Relaxed structures from a DFT study of the gas-phase ligand exchange InF3 + Al(CH3)3 → In(CH3)F2 + Al(CH3)2F

They can include metastable forms and fragments. Learned potentials proposed many of the starting structures.

A free molecule (1 C, 2 F, 3 H and 1 In atoms, singlet), relaxed in ωB97X-D3(BJ):
7
pbc="F F F"
In 0.632 0.444 -0.678
C -0.669 -0.458 0.712
H -0.823 -1.509 0.432
H -1.632 0.068 0.717
H -0.216 -0.42 1.712
F 0.193 1.844 -1.955
F 2.516 0.032 -0.94

The products' complex (1 Al, 3 C, 3 F, 9 H and 1 In atoms, singlet), relaxed in ωB97X-D3(BJ):
17
pbc="F F F"
In 0.173 -0.666 -1.923
F -0.205 -2.545 -2.17
F -1.27 -0.175 -0.421
F 1.14 -0.711 -0.015
Al -0.238 -0.24 1.072
C 0.74 0.976 -3.104
H 0.297 0.902 -4.106
H 0.392 1.894 -2.61
H 1.835 1.001 -3.19
C 0.072 1.59 1.668
H 0.88 1.642 2.418
H -0.828 2.024 2.136
H 0.359 2.258 0.837
C -0.756 -1.75 2.178
H -0.008 -1.955 2.963
H -1.718 -1.572 2.688
H -0.865 -2.671 1.58
